Relaxed surfaces of MnNbAlO5 (P-1)

Miller indices refer to the conventional cell with roughly a = 5.5 Å, b = 5.6 Å, c = 7.4 Å, alpha = 107.3°, beta = 107.6°, gamma = 98.8°. A slab's termination, or an adsorbate's site, needn't be the most stable one. Unless it was free, the lattice is the bulk crystal's, which may come from another functional.

A (100) slab (6 Al, 6 Mn, 6 Nb and 30 O atoms), relaxed in r2SCAN+U with the first 16 atoms held:
48
Lattice="5.5693 0 0 -2.3426 7.1385 0 0 0 28.4643" pbc="T T F"
O 4.1 3.949 12.449
O 4.964 0.046 12.58
Al 0.992 6.495 12.661
Mn 2.158 2.781 12.897
O 2.14 0.54 13.193
O 0.926 5.04 13.657
O 0.313 2.36 13.849
Nb 0.46 0.435 14.232
Nb -0.712 4.004 14.232
O -1.736 5.648 14.615
O 3.22 2.967 14.807
O 4.348 0.329 15.271
Mn 1.987 5.227 15.567
Al 3.154 1.513 15.803
O 1.524 0.823 15.885
O 0.046 4.058 16.015
O 0.218 2.226 7.549
O -0.927 6.044 7.535
Mn 2.964 5.126 7.943
O 2.933 2.865 8.018
Al 4.31 1.859 8.347
O 4.022 0.153 8.567
O 1.11 4.621 8.721
Nb 1.301 2.66 9.028
Nb 0.059 6.258 9.073
O 1.399 0.786 9.591
O -0.68 2.547 9.938
O -1.66 5.271 9.901
Mn 2.875 7.03 10.558
O 2.196 3.074 10.815
Al 3.845 3.736 10.753
O 0.818 6.198 10.942
O 3.328 1.809 17.522
O 1.949 4.934 17.65
Al 0.301 4.272 17.711
Mn 1.27 0.978 17.906
O -0.744 5.461 18.526
O 0.236 2.737 18.563
O 5.09 0.083 18.874
Nb 4.087 1.75 19.391
Nb 2.845 5.347 19.436
O 3.035 3.386 19.744
O 2.466 0.716 19.897
Al -0.165 6.149 20.117
O 1.212 5.143 20.446
Mn 1.181 2.882 20.522
O -0.496 1.964 20.93
O -1.642 5.78 20.916

A (01-2) slab (6 Al, 6 Mn, 6 Nb and 30 O atoms), relaxed in r2SCAN+U with the first 18 atoms held:
48
Lattice="5.5274 0 0 -1.6045 10.6272 0 0 0 26.1127" pbc="T T F"
O -0.132 3.933 11.097
O 0.9 8.674 11.592
O 3.183 10.465 11.875
Al 2.907 2.025 12.561
Mn -0.387 7.339 12.616
O 1.143 5.771 12.708
O 4.018 5.362 13.023
O 2.345 0.42 13.059
O 1.503 2.922 13.09
Nb -0.003 4.142 13.056
O 3.176 7.864 13.054
Nb 1.958 9.455 13.056
O 4.378 2.513 13.404
Mn 0.381 0.945 13.497
Al 2.613 6.259 13.552
O 0.733 8.446 14.238
O 3.016 10.237 14.521
O 0.125 4.351 15.016
O 3.083 2.36 8.249
O -0.421 7.616 8.301
O 4.141 4.847 8.91
Mn 1.993 0.99 9.209
Al 3.946 6.574 9.21
O 1.962 9.876 9.298
O -0.055 1.575 9.503
Nb 4.193 3.044 9.506
O 2.22 6.931 9.552
Nb 0.68 8.397 9.625
O -0.615 9.86 9.685
Al 3.373 10.551 10.113
Mn 1.053 5.488 10.514
O -0.491 6.888 10.588
O 3.023 2.29 10.832
O 2.498 5.993 15.28
O 0.484 1.396 15.524
Mn 4.467 2.796 15.598
Al 0.543 8.36 15.999
O -0.996 9.052 16.428
Nb 3.236 10.514 16.487
O 3.301 1.352 16.56
Nb 1.328 5.241 16.606
O 0.048 6.709 16.609
O 1.955 9.035 16.815
Al 1.575 1.71 16.903
Mn 3.528 7.294 16.904
O 1.381 3.437 17.202
O 0.414 0.668 17.812
O 2.437 5.925 17.864

A (10-2) slab (6 Al, 6 Mn, 6 Nb and 30 O atoms), relaxed in r2SCAN+U with the first 18 atoms held:
48
Lattice="5.5693 0 0 1.6883 10.5418 0 0 0 26.1705" pbc="T T F"
O 5.882 7.578 11.13
O 1.375 2.964 11.615
O 4.038 1.874 11.929
Mn 5.099 3.759 12.286
Al 3.154 9.216 12.492
O 1.642 0.408 12.637
O 2.14 6.438 12.692
O 4.964 5.71 12.994
Nb 2.4 2.135 13.085
Nb 6.029 7.405 13.085
O 1.524 9.1 13.176
O 3.158 3.861 13.534
O 4.348 8.373 13.478
Al 3.334 5.595 13.679
Mn 5.27 0.51 13.884
O 0.762 2.396 14.242
O 3.425 1.305 14.556
O 6.175 7.233 15.041
O 5.763 3.995 8.26
O 3.736 9.34 8.323
O 4.797 6.783 8.793
Al 4.589 5.06 9.143
O 2.686 1.96 9.34
Mn 2.388 10.367 9.291
O 5.62 1.707 9.62
Nb 1.3 3.252 9.608
O 2.857 4.753 9.576
Nb 4.733 8.483 9.592
O 5.941 10.051 9.865
Al 4.029 1.279 10.226
O 5.652 4.74 10.543
Mn 1.705 6.111 10.648
O 3.277 8.727 10.81
O 3.213 6.086 15.361
Mn 4.782 8.699 15.523
O 6.405 10.069 15.628
Al 0.771 2.99 15.944
O 6.118 4.76 16.305
O 4.748 2.563 16.55
Nb 3.5 1.017 16.561
Nb 1.757 6.328 16.578
O 3.631 10.056 16.595
O 2.113 2.307 16.831
Mn 4.102 4.445 16.88
Al 1.899 9.75 17.027
O 1.691 8.027 17.378
O 2.754 5.472 17.847
O 4.607 0.274 17.91

A (01-1) slab (6 Al, 6 Mn, 6 Nb and 30 O atoms, net moment 0.8 μB), relaxed in r2SCAN+U with the first 22 atoms held:
48
Lattice="5.5274 0 0 -2.3795 7.1735 0 0 0 30.2879" pbc="T T F"
O 4.787 1.745 11.856
O -1.149 4.826 11.924
O 2.505 0.036 12.462
O 2.345 2.821 12.619
Mn 0.381 3.492 12.753
Nb 3.563 1.422 13.376
Mn -1.162 6.526 14
O 4.78 0.022 14.134
O -0.907 2.807 14.29
O 0.368 5.191 14.829
O 2.338 1.098 14.897
O 3.243 4.982 15.301
Al 1.838 6.023 15.337
Nb -0.778 3.926 15.913
Al 2.132 1.829 16.488
O 0.728 2.87 16.524
O 1.633 6.754 16.929
O 3.603 2.661 16.996
O -0.65 5.045 17.535
O 1.57 0.656 17.691
Mn -0.394 1.327 17.825
Nb 0.408 6.43 18.449
O 3.396 2.875 7.358
Nb -1.055 3.514 8.668
Mn 2.177 1.705 8.769
O -0.279 5.157 8.861
O 0.191 2.12 9.127
O 3.415 0.394 9.749
O 3.13 3.278 9.948
Al 4.982 0.943 10.322
O -1.669 6.96 10.275
Nb -0.037 6.16 10.773
O 1.434 5.005 11.305
Al 2.881 4.069 11.517
Mn 3.596 4.45 19.196
O 1.598 5.046 19.198
O 3.911 0.676 19.397
O -0.847 6.163 19.929
O -0.404 3.141 20.022
Al 1.039 4.016 20.587
O 2.54 3.14 20.757
Nb 3.884 1.79 20.967
Al -0.602 6.221 21.706
O 2.736 0.52 21.948
O 0.761 5.107 21.919
O -0.375 1.336 22.167
Mn 2.019 6.595 22.58
O 3.618 5.742 22.658
